Relaxed surfaces of FeCrPO5 (Pnma)

Miller indices refer to the conventional cell with roughly a = 7.3 Å, b = 6.4 Å, c = 7.4 Å. A slab's termination, or an adsorbate's site, needn't be the most stable one. Unless it was free, the lattice is the bulk crystal's, which may come from another functional.

A (001) slab with OH added as an adsorbate (4 Cr, 4 Fe, 1 H, 21 O and 4 P atoms, net moment 5 μB), relaxed in r2SCAN+U with the first 11 atoms held:
34
Lattice="6.3878 0 0 0 7.3016 0 0 0 21.6962" pbc="T T F"
O 0.321 6.381 5.93
O 2.866 6.379 5.927
Cr 4.787 6.152 6.304
O 4.788 4.395 6.705
P 1.594 6.459 6.796
O 1.596 0.438 7.625
Fe 3.265 3.587 7.707
Fe 6.31 3.584 7.709
O 1.596 5.197 7.734
O 4.787 2.089 7.768
O 4.78 6.886 8.011
P 4.786 0.918 8.745
O 1.594 2.919 8.695
Cr 1.593 1.093 9.434
O 3.562 4.573 9.581
O 6.013 4.566 9.585
O 3.561 1.02 9.672
O 6.013 1.014 9.67
Cr 1.594 4.73 9.763
P 4.786 4.616 10.513
O 1.593 6.567 10.484
O 4.787 5.909 11.321
O 1.594 1.533 11.401
Fe 3.232 0.003 11.507
Fe 6.342 0.002 11.511
O 4.778 3.434 11.472
O 1.599 4.077 11.572
P 1.588 2.779 12.374
O 4.785 0.822 12.548
Cr 4.799 2.495 13.069
O 0.342 2.645 13.231
O 2.832 2.64 13.241
O 4.764 2.836 14.796
H 3.833 2.874 15.064

A (001) slab with O added as an adsorbate (4 Cr, 4 Fe, 21 O and 4 P atoms, net moment 4 μB), relaxed in r2SCAN+U with the first 11 atoms held:
33
Lattice="6.3878 0 0 0 7.3016 0 0 0 21.6962" pbc="T T F"
O 0.321 6.381 5.93
O 2.866 6.379 5.927
Cr 4.787 6.152 6.304
O 4.788 4.395 6.705
P 1.594 6.459 6.796
O 1.596 0.438 7.625
Fe 3.265 3.587 7.707
Fe 6.31 3.584 7.709
O 1.596 5.197 7.734
O 4.787 2.089 7.768
O 4.78 6.886 8.011
P 4.786 0.916 8.746
O 1.594 2.911 8.7
Cr 1.594 1.1 9.446
O 3.559 4.621 9.534
O 6.017 4.623 9.533
O 3.564 1.006 9.683
O 6.013 1.002 9.678
Cr 1.594 4.708 9.739
O 1.593 6.551 10.448
P 4.788 4.577 10.469
O 4.79 3.348 11.323
O 4.787 5.852 11.337
O 1.594 1.51 11.484
O 1.596 4.058 11.547
Fe 3.195 7.182 11.457
Fe 6.38 7.189 11.461
P 1.595 2.8 12.424
O 4.785 0.746 12.472
Cr 4.789 2.514 13.08
O 0.34 2.74 13.289
O 2.85 2.74 13.288
O 4.789 0.788 13.932

A (001) slab with O added as an adsorbate (4 Cr, 4 Fe, 21 O and 4 P atoms, net moment 6 μB), relaxed in r2SCAN+U with the first 11 atoms held:
33
Lattice="6.3878 0 0 0 7.3016 0 0 0 21.6962" pbc="T T F"
O 0.321 6.381 5.93
O 2.866 6.379 5.927
Cr 4.787 6.152 6.304
O 4.788 4.395 6.705
P 1.594 6.459 6.796
O 1.596 0.438 7.625
Fe 3.265 3.587 7.707
Fe 6.31 3.584 7.709
O 1.596 5.197 7.734
O 4.787 2.089 7.768
O 4.78 6.886 8.011
P 4.786 0.918 8.744
O 1.593 2.92 8.689
Cr 1.594 1.093 9.426
O 3.564 4.544 9.609
O 6.011 4.546 9.608
O 3.562 1.023 9.672
O 6.013 1.017 9.669
Cr 1.594 4.734 9.765
P 4.788 4.62 10.541
O 1.595 6.571 10.486
O 4.787 5.941 11.305
O 1.592 1.536 11.376
Fe 3.235 0.026 11.515
Fe 6.34 0.025 11.515
O 4.789 3.472 11.546
O 1.592 4.087 11.571
P 1.593 2.777 12.349
O 4.788 0.841 12.574
Cr 4.788 2.502 13.151
O 0.349 2.623 13.203
O 2.838 2.624 13.201
O 4.787 2.735 14.692

A (001) slab with O2H added as an adsorbate (4 Cr, 4 Fe, 1 H, 22 O and 4 P atoms, net moment 5 μB), relaxed in r2SCAN+U with the first 11 atoms held:
35
Lattice="6.3878 0 0 0 7.3016 0 0 0 21.6962" pbc="T T F"
O 0.321 6.381 5.93
O 2.866 6.379 5.927
Cr 4.787 6.152 6.304
O 4.788 4.395 6.705
P 1.594 6.459 6.796
O 1.596 0.438 7.625
Fe 3.265 3.587 7.707
Fe 6.31 3.584 7.709
O 1.596 5.197 7.734
O 4.787 2.089 7.768
O 4.78 6.886 8.011
P 4.786 0.917 8.743
O 1.594 2.919 8.697
Cr 1.593 1.092 9.432
O 3.563 4.587 9.578
O 6.012 4.586 9.583
O 3.561 1.016 9.67
O 6.013 1.01 9.67
Cr 1.594 4.729 9.764
P 4.786 4.601 10.516
O 1.593 6.562 10.489
O 1.6 1.526 11.4
O 4.783 3.379 11.418
O 4.783 5.876 11.362
Fe 3.237 7.296 11.494
Fe 6.334 7.292 11.503
O 1.602 4.07 11.578
P 1.578 2.766 12.373
O 4.782 0.85 12.523
Cr 4.78 2.521 13.077
O 0.336 2.628 13.23
O 2.812 2.631 13.26
O 4.584 4.203 14.323
H 3.607 4.253 14.331
O 4.8 2.913 14.887

A (001) slab with O2H added as an adsorbate (4 Cr, 4 Fe, 1 H, 22 O and 4 P atoms, net moment 5 μB), relaxed in r2SCAN+U with the first 11 atoms held:
35
Lattice="6.3878 0 0 0 7.3016 0 0 0 21.6962" pbc="T T F"
O 0.321 6.381 5.93
O 2.866 6.379 5.927
Cr 4.787 6.152 6.304
O 4.788 4.395 6.705
P 1.594 6.459 6.796
O 1.596 0.438 7.625
Fe 3.265 3.587 7.707
Fe 6.31 3.584 7.709
O 1.596 5.197 7.734
O 4.787 2.089 7.768
O 4.78 6.886 8.011
P 4.786 0.917 8.744
O 1.594 2.918 8.695
Cr 1.594 1.094 9.437
O 3.566 4.573 9.576
O 6.015 4.58 9.576
O 3.561 1.017 9.674
O 6.014 1.011 9.669
Cr 1.596 4.73 9.755
P 4.79 4.585 10.512
O 1.597 6.569 10.478
O 1.588 1.54 11.425
O 4.791 3.374 11.429
O 4.788 5.861 11.353
Fe 3.238 7.277 11.494
Fe 6.339 7.275 11.491
O 1.6 4.088 11.566
P 1.586 2.797 12.38
O 4.789 0.794 12.513
Cr 4.78 2.462 13.072
O 0.328 2.7 13.238
O 2.835 2.684 13.251
O 4.682 2.511 14.892
O 5.799 2.15 15.643
H 5.853 2.885 16.273

A (001) slab with O2H added as an adsorbate (4 Cr, 4 Fe, 1 H, 22 O and 4 P atoms, net moment 5 μB), relaxed in r2SCAN+U with the first 11 atoms held:
35
Lattice="6.3878 0 0 0 7.3016 0 0 0 21.6962" pbc="T T F"
O 0.321 6.381 5.93
O 2.866 6.379 5.927
Cr 4.787 6.152 6.304
O 4.788 4.395 6.705
P 1.594 6.459 6.796
O 1.596 0.438 7.625
Fe 3.265 3.587 7.707
Fe 6.31 3.584 7.709
O 1.596 5.197 7.734
O 4.787 2.089 7.768
O 4.78 6.886 8.011
P 4.755 0.915 8.734
O 1.606 2.908 8.699
Cr 1.59 1.091 9.444
O 3.581 4.631 9.546
O 6.042 4.568 9.534
O 3.544 1.016 9.676
O 5.997 0.988 9.662
Cr 1.611 4.726 9.77
P 4.817 4.588 10.482
O 1.566 6.578 10.524
O 4.88 5.947 11.231
Fe 6.261 0.078 11.439
O 4.789 3.429 11.414
O 1.443 1.505 11.455
Fe 3.254 0.042 11.558
O 1.644 4.045 11.558
O 4.891 0.83 12.42
P 1.563 2.791 12.433
O 2.818 2.556 13.237
Cr 4.801 2.56 13.245
O 0.358 2.779 13.329
O 4.591 3.708 14.933
O 4.757 2.274 15.097
H 3.632 3.804 15.068

A (001) slab with O2H added as an adsorbate (4 Cr, 4 Fe, 1 H, 22 O and 4 P atoms, net moment 3 μB), relaxed in r2SCAN+U with the first 11 atoms held:
35
Lattice="6.3878 0 0 0 7.3016 0 0 0 21.6962" pbc="T T F"
O 0.321 6.381 5.93
O 2.866 6.379 5.927
Cr 4.787 6.152 6.304
O 4.788 4.395 6.705
P 1.594 6.459 6.796
O 1.596 0.438 7.625
Fe 3.265 3.587 7.707
Fe 6.31 3.584 7.709
O 1.596 5.197 7.734
O 4.787 2.089 7.768
O 4.78 6.886 8.011
P 4.786 0.915 8.744
O 1.593 2.921 8.706
Cr 1.593 1.092 9.447
O 3.561 4.62 9.544
O 6.018 4.63 9.542
O 3.556 1 9.668
O 6.017 0.992 9.666
Cr 1.595 4.746 9.745
P 4.791 4.534 10.476
O 1.593 6.578 10.489
O 4.799 3.222 11.229
O 4.784 5.727 11.436
O 1.594 1.567 11.459
Fe 3.279 7.225 11.477
Fe 6.291 7.229 11.486
O 1.599 4.109 11.58
P 1.564 2.822 12.384
O 4.777 0.74 12.478
Cr 4.802 2.493 12.991
O 0.334 2.738 13.29
O 2.83 2.75 13.292
H 2.909 2.184 14.69
O 4.704 1.899 14.996
O 3.478 1.817 15.475

A (001) slab with O2H added as an adsorbate (4 Cr, 4 Fe, 1 H, 22 O and 4 P atoms, net moment 5 μB), relaxed in r2SCAN+U with the first 11 atoms held:
35
Lattice="6.3878 0 0 0 7.3016 0 0 0 21.6962" pbc="T T F"
O 0.321 6.381 5.93
O 2.866 6.379 5.927
Cr 4.787 6.152 6.304
O 4.788 4.395 6.705
P 1.594 6.459 6.796
O 1.596 0.438 7.625
Fe 3.265 3.587 7.707
Fe 6.31 3.584 7.709
O 1.596 5.197 7.734
O 4.787 2.089 7.768
O 4.78 6.886 8.011
P 4.817 0.914 8.734
O 1.582 2.909 8.699
Cr 1.596 1.093 9.445
O 3.529 4.583 9.528
O 5.989 4.634 9.542
O 3.577 0.988 9.664
O 6.029 1.013 9.675
Cr 1.572 4.728 9.768
P 4.754 4.585 10.477
O 1.617 6.578 10.525
O 4.697 5.936 11.245
Fe 3.312 0.067 11.431
O 1.745 1.505 11.448
O 4.771 3.413 11.393
Fe 6.315 0.048 11.569
O 1.522 4.044 11.555
O 4.669 0.825 12.425
P 1.592 2.788 12.427
O 0.335 2.533 13.208
Cr 4.754 2.562 13.233
O 2.795 2.79 13.334
O 4.744 3.741 14.91
O 4.772 2.299 15.088
H 3.799 3.925 15.056

A (001) slab with O2H added as an adsorbate (4 Cr, 4 Fe, 1 H, 22 O and 4 P atoms, net moment 5 μB), relaxed in r2SCAN+U with the first 11 atoms held:
35
Lattice="6.3878 0 0 0 7.3016 0 0 0 21.6962" pbc="T T F"
O 0.321 6.381 5.93
O 2.866 6.379 5.927
Cr 4.787 6.152 6.304
O 4.788 4.395 6.705
P 1.594 6.459 6.796
O 1.596 0.438 7.625
Fe 3.265 3.587 7.707
Fe 6.31 3.584 7.709
O 1.596 5.197 7.734
O 4.787 2.089 7.768
O 4.78 6.886 8.011
P 4.785 0.916 8.744
O 1.593 2.92 8.703
Cr 1.592 1.093 9.443
O 3.562 4.599 9.554
O 6.019 4.605 9.554
O 3.556 1.007 9.668
O 6.015 1.001 9.666
Cr 1.596 4.742 9.749
P 4.791 4.551 10.487
O 1.592 6.576 10.486
O 4.796 3.279 11.31
O 1.587 1.559 11.447
O 4.787 5.778 11.4
Fe 3.266 7.248 11.485
Fe 6.302 7.253 11.492
O 1.608 4.1 11.579
P 1.57 2.811 12.382
O 4.776 0.763 12.49
Cr 4.802 2.483 13.041
O 0.339 2.726 13.282
O 2.83 2.713 13.284
H 2.95 2.354 14.823
O 4.785 2.239 14.942
O 3.611 2.265 15.587

A (001) slab with OH added as an adsorbate (4 Cr, 4 Fe, 1 H, 21 O and 4 P atoms, net moment 5 μB), relaxed in r2SCAN+U with the first 11 atoms held:
34
Lattice="6.3878 0 0 0 7.3016 0 0 0 21.6962" pbc="T T F"
O 0.321 6.381 5.93
O 2.866 6.379 5.927
Cr 4.787 6.152 6.304
O 4.788 4.395 6.705
P 1.594 6.459 6.796
O 1.596 0.438 7.625
Fe 3.265 3.587 7.707
Fe 6.31 3.584 7.709
O 1.596 5.197 7.734
O 4.787 2.089 7.768
O 4.78 6.886 8.011
O 1.607 2.941 8.697
P 4.764 0.911 8.765
Cr 1.582 1.101 9.426
O 6.025 4.65 9.501
O 3.564 4.74 9.521
O 3.544 0.973 9.705
O 5.992 0.985 9.706
Cr 1.592 4.786 9.718
P 4.802 4.675 10.423
O 1.51 6.622 10.371
O 4.748 3.4 11.242
O 4.884 5.92 11.331
O 1.487 1.65 11.379
O 1.616 4.166 11.558
Fe 0.035 7.264 11.609
Fe 3.099 7.231 11.71
P 1.567 2.877 12.361
O 4.873 0.81 12.472
Cr 4.785 2.556 12.883
O 1.436 6.827 12.943
O 2.839 2.706 13.221
O 0.312 2.804 13.257
H 1.366 7.295 13.783

A (001) slab with OH added as an adsorbate (4 Cr, 4 Fe, 1 H, 21 O and 4 P atoms, net moment 3 μB), relaxed in r2SCAN+U with the first 11 atoms held:
34
Lattice="6.3878 0 0 0 7.3016 0 0 0 21.6962" pbc="T T F"
O 0.321 6.381 5.93
O 2.866 6.379 5.927
Cr 4.787 6.152 6.304
O 4.788 4.395 6.705
P 1.594 6.459 6.796
O 1.596 0.438 7.625
Fe 3.265 3.587 7.707
Fe 6.31 3.584 7.709
O 1.596 5.197 7.734
O 4.787 2.089 7.768
O 4.78 6.886 8.011
O 1.595 2.947 8.691
P 4.762 0.91 8.762
Cr 1.587 1.124 9.424
O 3.546 4.709 9.509
O 6.014 4.683 9.487
O 3.54 0.963 9.691
O 5.986 0.995 9.718
Cr 1.577 4.786 9.726
P 4.788 4.694 10.413
O 1.459 6.644 10.398
O 4.797 3.422 11.239
O 1.637 1.707 11.335
O 4.808 5.953 11.287
Fe 0.009 7.284 11.518
O 1.651 4.213 11.58
Fe 3.081 7.272 11.714
P 1.659 2.896 12.345
O 4.928 0.781 12.435
Cr 4.876 2.547 12.862
O 1.29 6.921 12.898
O 2.93 2.732 13.21
O 0.402 2.766 13.238
H 1.138 0.206 13.65

A (001) slab with OH added as an adsorbate (4 Cr, 4 Fe, 1 H, 21 O and 4 P atoms, net moment 3 μB), relaxed in r2SCAN+U with the first 11 atoms held:
34
Lattice="6.3878 0 0 0 7.3016 0 0 0 21.6962" pbc="T T F"
O 0.321 6.381 5.93
O 2.866 6.379 5.927
Cr 4.787 6.152 6.304
O 4.788 4.395 6.705
P 1.594 6.459 6.796
O 1.596 0.438 7.625
Fe 3.265 3.587 7.707
Fe 6.31 3.584 7.709
O 1.596 5.197 7.734
O 4.787 2.089 7.768
O 4.78 6.886 8.011
O 1.589 2.947 8.695
P 4.758 0.91 8.76
Cr 1.585 1.122 9.425
O 3.541 4.691 9.501
O 6.01 4.69 9.493
O 3.534 0.978 9.677
O 5.983 0.975 9.722
Cr 1.577 4.785 9.729
P 4.778 4.674 10.415
O 1.489 6.646 10.419
O 4.798 3.379 11.209
O 1.635 1.689 11.344
O 4.773 5.913 11.309
Fe 0.002 7.28 11.519
O 1.648 4.196 11.574
Fe 3.11 7.285 11.685
P 1.653 2.885 12.346
O 4.902 0.772 12.437
Cr 4.867 2.542 12.854
O 1.182 6.893 12.92
O 2.928 2.723 13.207
O 0.394 2.76 13.235
H 1.003 0.19 13.656

A (001) slab (4 Cr, 4 Fe, 20 O and 4 P atoms, net moment 4 μB), relaxed in r2SCAN+U with the first 11 atoms held:
32
Lattice="6.3878 0 0 0 7.3016 0 0 0 21.6962" pbc="T T F"
O 0.321 6.381 5.93
O 2.866 6.379 5.927
Cr 4.787 6.152 6.304
O 4.788 4.395 6.705
P 1.594 6.459 6.796
O 1.596 0.438 7.625
Fe 3.265 3.587 7.707
Fe 6.31 3.584 7.709
O 1.596 5.197 7.734
O 4.787 2.089 7.768
O 4.78 6.886 8.011
P 4.755 0.916 8.735
O 1.607 2.917 8.716
Cr 1.595 1.073 9.471
O 6.021 4.596 9.539
O 3.562 4.681 9.547
O 3.552 1.016 9.676
O 5.99 1.028 9.669
Cr 1.589 4.738 9.75
O 1.515 6.537 10.403
P 4.797 4.713 10.459
O 4.865 6.045 11.232
Fe 6.38 0.175 11.422
O 4.752 3.537 11.411
O 1.5 1.344 11.484
Fe 3.19 0.208 11.6
O 1.623 4.199 11.659
O 4.914 0.874 12.515
Cr 4.833 2.62 13.017
P 1.633 3.574 13.036
O 2.913 2.822 13.452
O 0.303 2.97 13.518

A (001) slab with O2H added as an adsorbate (4 Cr, 4 Fe, 1 H, 22 O and 4 P atoms, net moment 3 μB), relaxed in r2SCAN+U with the first 11 atoms held:
35
Lattice="6.3878 0 0 0 7.3016 0 0 0 21.6962" pbc="T T F"
O 0.321 6.381 5.93
O 2.866 6.379 5.927
Cr 4.787 6.152 6.304
O 4.788 4.395 6.705
P 1.594 6.459 6.796
O 1.596 0.438 7.625
Fe 3.265 3.587 7.707
Fe 6.31 3.584 7.709
O 1.596 5.197 7.734
O 4.787 2.089 7.768
O 4.78 6.886 8.011
O 1.589 2.942 8.704
P 4.798 0.911 8.757
Cr 1.605 1.107 9.433
O 3.553 4.632 9.542
O 6.015 4.717 9.5
O 3.577 0.983 9.701
O 6.03 0.98 9.676
Cr 1.589 4.78 9.729
P 4.8 4.635 10.443
O 1.627 6.628 10.444
O 4.875 3.322 11.211
O 1.628 1.638 11.391
O 4.765 5.84 11.38
O 1.486 4.163 11.572
Fe 3.167 7.267 11.586
Fe 6.374 7.253 11.589
P 1.595 2.869 12.354
O 4.739 0.764 12.509
Cr 4.784 2.525 12.878
O 1.794 6.759 13.03
O 2.879 2.822 13.207
O 0.367 2.638 13.277
H 1.283 0.978 14.032
O 1.864 0.194 14.186

A (001) slab with O2H added as an adsorbate (4 Cr, 4 Fe, 1 H, 22 O and 4 P atoms, net moment 5 μB), relaxed in r2SCAN+U with the first 11 atoms held:
35
Lattice="6.3878 0 0 0 7.3016 0 0 0 21.6962" pbc="T T F"
O 0.321 6.381 5.93
O 2.866 6.379 5.927
Cr 4.787 6.152 6.304
O 4.788 4.395 6.705
P 1.594 6.459 6.796
O 1.596 0.438 7.625
Fe 3.265 3.587 7.707
Fe 6.31 3.584 7.709
O 1.596 5.197 7.734
O 4.787 2.089 7.768
O 4.78 6.886 8.011
O 1.58 2.94 8.701
P 4.807 0.912 8.762
Cr 1.613 1.099 9.429
O 3.545 4.609 9.536
O 6.005 4.754 9.506
O 3.585 0.982 9.706
O 6.037 0.983 9.684
Cr 1.586 4.783 9.721
P 4.786 4.661 10.436
O 1.652 6.62 10.404
O 4.909 3.388 11.253
O 4.694 5.901 11.343
O 1.735 1.637 11.394
O 1.503 4.15 11.553
Fe 3.168 7.262 11.638
Fe 0.042 7.256 11.655
P 1.638 2.875 12.36
O 4.749 0.814 12.468
Cr 4.815 2.556 12.901
O 1.766 6.753 12.928
O 2.913 2.862 13.223
O 0.399 2.629 13.255
H 1.392 0.893 14.125
O 1.975 0.114 14.19

A (001) slab with O2H added as an adsorbate (4 Cr, 4 Fe, 1 H, 22 O and 4 P atoms, net moment 5 μB), relaxed in r2SCAN+U with the first 11 atoms held:
35
Lattice="6.3878 0 0 0 7.3016 0 0 0 21.6962" pbc="T T F"
O 0.321 6.381 5.93
O 2.866 6.379 5.927
Cr 4.787 6.152 6.304
O 4.788 4.395 6.705
P 1.594 6.459 6.796
O 1.596 0.438 7.625
Fe 3.265 3.587 7.707
Fe 6.31 3.584 7.709
O 1.596 5.197 7.734
O 4.787 2.089 7.768
O 4.78 6.886 8.011
O 1.6 2.93 8.707
P 4.77 0.913 8.755
Cr 1.569 1.09 9.443
O 6.025 4.635 9.505
O 3.56 4.721 9.514
O 3.535 0.999 9.67
O 5.989 0.979 9.703
Cr 1.591 4.767 9.732
P 4.796 4.659 10.423
O 1.539 6.603 10.446
O 4.736 3.389 11.247
O 4.867 5.907 11.312
O 1.485 1.555 11.464
O 1.609 4.086 11.541
Fe 3.198 7.282 11.56
Fe 6.376 7.256 11.641
P 1.552 2.835 12.397
O 4.801 0.842 12.452
Cr 4.767 2.577 12.907
O 2.822 2.692 13.261
O 0.288 2.806 13.275
O 2.159 6.547 13.345
O 0.725 6.713 13.306
H 2.38 7.109 14.102

A (001) slab with O2H added as an adsorbate (4 Cr, 4 Fe, 1 H, 22 O and 4 P atoms, net moment 5 μB), relaxed in r2SCAN+U with the first 11 atoms held:
35
Lattice="6.3878 0 0 0 7.3016 0 0 0 21.6962" pbc="T T F"
O 0.321 6.381 5.93
O 2.866 6.379 5.927
Cr 4.787 6.152 6.304
O 4.788 4.395 6.705
P 1.594 6.459 6.796
O 1.596 0.438 7.625
Fe 3.265 3.587 7.707
Fe 6.31 3.584 7.709
O 1.596 5.197 7.734
O 4.787 2.089 7.768
O 4.78 6.886 8.011
O 1.604 2.936 8.7
P 4.763 0.912 8.763
Cr 1.582 1.096 9.435
O 6.025 4.649 9.501
O 3.565 4.734 9.518
O 3.54 0.986 9.693
O 5.991 0.976 9.704
Cr 1.594 4.776 9.714
P 4.801 4.658 10.424
O 1.529 6.615 10.39
O 4.746 3.372 11.226
O 4.878 5.89 11.345
O 1.471 1.595 11.441
O 1.618 4.117 11.524
Fe 6.386 7.256 11.606
Fe 3.118 7.247 11.688
P 1.555 2.865 12.378
O 4.833 0.81 12.462
Cr 4.772 2.56 12.887
O 1.371 6.616 12.876
O 2.834 2.725 13.228
O 0.289 2.853 13.257
O 1.237 7.227 14.183
H 0.926 6.467 14.692

A (001) slab with O2H added as an adsorbate (4 Cr, 4 Fe, 1 H, 22 O and 4 P atoms, net moment 5 μB), relaxed in r2SCAN+U with the first 11 atoms held:
35
Lattice="6.3878 0 0 0 7.3016 0 0 0 21.6962" pbc="T T F"
O 0.321 6.381 5.93
O 2.866 6.379 5.927
Cr 4.787 6.152 6.304
O 4.788 4.395 6.705
P 1.594 6.459 6.796
O 1.596 0.438 7.625
Fe 3.265 3.587 7.707
Fe 6.31 3.584 7.709
O 1.596 5.197 7.734
O 4.787 2.089 7.768
O 4.78 6.886 8.011
O 1.597 2.942 8.701
P 4.771 0.914 8.764
Cr 1.576 1.099 9.426
O 6.028 4.644 9.523
O 3.559 4.695 9.508
O 3.539 0.998 9.682
O 5.994 0.988 9.707
Cr 1.597 4.789 9.719
P 4.789 4.694 10.429
O 1.541 6.62 10.421
O 4.754 3.455 11.303
O 4.82 5.976 11.264
O 1.518 1.659 11.382
O 1.661 4.163 11.598
Fe 3.165 0.006 11.655
Fe 0.04 7.284 11.685
P 1.6 2.841 12.396
O 4.858 0.84 12.495
H 1.121 5.225 12.623
Cr 4.806 2.576 12.928
O 1.478 7.087 13.08
O 2.863 2.69 13.25
O 0.637 5.912 13.179
O 0.336 2.828 13.264

A (001) slab with O2H added as an adsorbate (4 Cr, 4 Fe, 1 H, 22 O and 4 P atoms, net moment 3 μB), relaxed in r2SCAN+U with the first 11 atoms held:
35
Lattice="6.3878 0 0 0 7.3016 0 0 0 21.6962" pbc="T T F"
O 0.321 6.381 5.93
O 2.866 6.379 5.927
Cr 4.787 6.152 6.304
O 4.788 4.395 6.705
P 1.594 6.459 6.796
O 1.596 0.438 7.625
Fe 3.265 3.587 7.707
Fe 6.31 3.584 7.709
O 1.596 5.197 7.734
O 4.787 2.089 7.768
O 4.78 6.886 8.011
O 1.601 2.936 8.703
P 4.809 0.912 8.752
Cr 1.604 1.105 9.436
O 3.562 4.657 9.505
O 6.032 4.669 9.498
O 3.589 0.979 9.714
O 6.039 0.995 9.663
Cr 1.605 4.78 9.73
P 4.799 4.655 10.425
O 1.659 6.632 10.433
O 4.801 3.373 11.236
O 4.804 5.9 11.294
O 1.585 1.628 11.42
Fe 3.218 0.015 11.513
Fe 6.368 0.024 11.61
O 1.538 4.155 11.599
O 4.729 0.828 12.436
P 1.565 2.837 12.407
H 1.271 5.393 12.664
Cr 4.743 2.566 12.909
O 1.18 6.301 13.071
O 2.526 6.723 13.125
O 0.296 2.736 13.264
O 2.832 2.795 13.267

A (001) slab with O2H added as an adsorbate (4 Cr, 4 Fe, 1 H, 22 O and 4 P atoms, net moment 5 μB), relaxed in r2SCAN+U with the first 11 atoms held:
35
Lattice="6.3878 0 0 0 7.3016 0 0 0 21.6962" pbc="T T F"
O 0.321 6.381 5.93
O 2.866 6.379 5.927
Cr 4.787 6.152 6.304
O 4.788 4.395 6.705
P 1.594 6.459 6.796
O 1.596 0.438 7.625
Fe 3.265 3.587 7.707
Fe 6.31 3.584 7.709
O 1.596 5.197 7.734
O 4.787 2.089 7.768
O 4.78 6.886 8.011
O 1.586 2.935 8.708
P 4.802 0.915 8.757
Cr 1.612 1.089 9.436
O 3.548 4.618 9.514
O 6.014 4.704 9.521
O 3.581 0.993 9.701
O 6.036 0.997 9.672
Cr 1.595 4.773 9.726
P 4.777 4.662 10.431
O 1.651 6.61 10.415
O 4.835 3.416 11.289
O 4.71 5.93 11.288
O 1.685 1.577 11.455
Fe 6.365 0.018 11.608
O 1.563 4.109 11.582
Fe 3.203 7.264 11.629
O 4.741 0.865 12.449
P 1.621 2.818 12.42
H 1.163 5.36 12.679
Cr 4.791 2.583 12.945
O 1.023 6.243 13.103
O 2.396 6.682 13.234
O 0.347 2.707 13.268
O 2.881 2.807 13.29

A (001) slab (4 Cr, 4 Fe, 20 O and 4 P atoms, net moment 4 μB), relaxed in r2SCAN+U with the first 11 atoms held:
32
Lattice="6.3878 0 0 0 7.3016 0 0 0 21.6962" pbc="T T F"
O 0.321 6.381 5.93
O 2.866 6.379 5.927
Cr 4.787 6.152 6.304
O 4.788 4.395 6.705
P 1.594 6.459 6.796
O 1.596 0.438 7.625
Fe 3.265 3.587 7.707
Fe 6.31 3.584 7.709
O 1.596 5.197 7.734
O 4.787 2.089 7.768
O 4.78 6.886 8.011
P 4.786 0.915 8.745
O 1.593 2.921 8.71
Cr 1.594 1.092 9.45
O 3.559 4.643 9.533
O 6.018 4.654 9.527
O 3.558 0.998 9.671
O 6.017 0.991 9.667
Cr 1.594 4.744 9.748
P 4.791 4.566 10.454
O 1.595 6.572 10.49
O 4.802 3.232 11.182
O 4.788 5.736 11.436
O 1.592 1.546 11.463
Fe 3.265 7.235 11.491
Fe 6.311 7.235 11.491
O 1.587 4.089 11.572
P 1.592 2.808 12.401
O 4.788 0.744 12.493
Cr 4.789 2.502 12.892
O 0.322 2.726 13.272
O 2.868 2.732 13.264
